Relaxed surfaces of Ti2VGa (Cmcm)

Miller indices refer to the conventional cell with roughly a = 6.0 Å, b = 9.0 Å, c = 4.4 Å. A slab's termination, or an adsorbate's site, needn't be the most stable one. Unless it was free, the lattice is the bulk crystal's, which may come from another functional.

A (110) slab (6 Ga, 12 Ti and 6 V atoms), relaxed in PBEsol:
24
Lattice="4.4864 0 0 0 5.3916 0 0 0 28.0537" pbc="T T F"
Ti 3.365 1.634 7.382
Ga 3.365 4.392 7.495
Ti 1.122 3.26 8.278
V 1.122 0.719 8.536
V 3.365 2.631 9.693
Ti 3.365 0.071 9.862
Ga 1.122 4.174 10.752
Ti 1.122 1.56 10.911
Ti 3.365 3.885 12.239
Ga 3.365 1.257 12.375
Ti 1.122 0.011 13.241
V 1.122 2.816 13.361
V 3.365 4.802 14.693
Ti 3.365 2.215 14.813
Ga 1.122 0.969 15.679
Ti 1.122 3.732 15.815
Ti 3.365 0.665 17.143
Ga 3.365 3.444 17.302
Ti 1.122 2.155 18.192
V 1.122 4.986 18.36
V 3.365 1.507 19.518
Ti 3.365 4.358 19.776
Ga 1.122 3.225 20.559
Ti 1.122 0.592 20.672

A (001) slab (6 Ga, 12 Ti and 6 V atoms), relaxed in PBEsol:
24
Lattice="5.3916 0 0 -2.2257 4.9108 0 0 0 25.916" pbc="T T F"
Ga -1.068 4.164 7.3
Ti -0.014 1.718 7.362
Ti 1.596 4.214 7.362
V 2.599 1.8 7.554
V 0.567 3.11 9.549
Ti 1.535 0.7 9.586
Ga 4.162 0.793 9.593
Ti 3.162 3.224 9.586
Ti -0.01 1.693 11.837
Ga -1.002 4.122 11.834
Ti 1.62 4.221 11.837
V 2.607 1.795 11.865
Ti 1.546 0.69 14.079
Ga 4.168 0.789 14.082
V 0.559 3.115 14.051
Ti 3.176 3.218 14.079
Ti 0.004 1.687 16.33
Ga -0.996 4.118 16.323
Ti 1.631 4.211 16.33
V 2.599 1.8 16.367
V 0.567 3.11 18.362
Ti 1.57 0.697 18.554
Ga 4.233 0.747 18.616
Ti 3.18 3.193 18.554

A (221) slab (10 Ga, 20 Ti and 10 V atoms), relaxed in PBEsol:
40
Lattice="5.3916 0 0 2.2257 10.2287 0 0 0 23.6412" pbc="T T F"
Ga 3.47 7.779 7.333
Ti 2.301 2.456 7.397
Ti 6.088 7.613 7.468
Ga 6.443 4.861 7.644
Ti 3.771 5.059 7.586
V 4.789 2.566 7.721
Ti 7.514 10.113 7.659
V 4.966 10.023 7.774
Ga 1.222 1.392 9.531
Ti 2.191 6.484 9.463
V 4.825 6.458 9.503
V 2.795 3.797 9.629
Ti 3.846 1.308 9.671
Ti 3.723 8.954 9.739
Ti 5.382 3.765 9.816
Ga 6.371 8.863 9.82
Ga 1.234 5.293 11.622
Ti 5.389 0.18 11.707
Ti 3.844 5.249 11.709
V 2.582 0.124 11.805
V 2.81 7.747 11.836
Ti 1.547 2.623 11.932
Ti 5.394 7.691 11.935
Ga 4.157 2.578 12.019
Ti 5.401 4.106 13.825
Ga 6.638 9.236 13.821
Ti 3.894 9.145 13.902
V 2.596 4.074 14.012
Ti 1.545 6.563 13.97
V 0.567 1.413 14.138
Ga 4.17 6.479 14.11
Ti 3.201 1.387 14.179
V 5.994 5.305 15.92
V 2.651 8.077 15.867
Ga 4.34 3.01 15.998
Ti 5.494 7.987 15.982
Ti 1.621 2.813 16.055
Ti 4.695 0.258 16.173
Ti 3.09 5.415 16.244
Ga 1.922 0.092 16.308
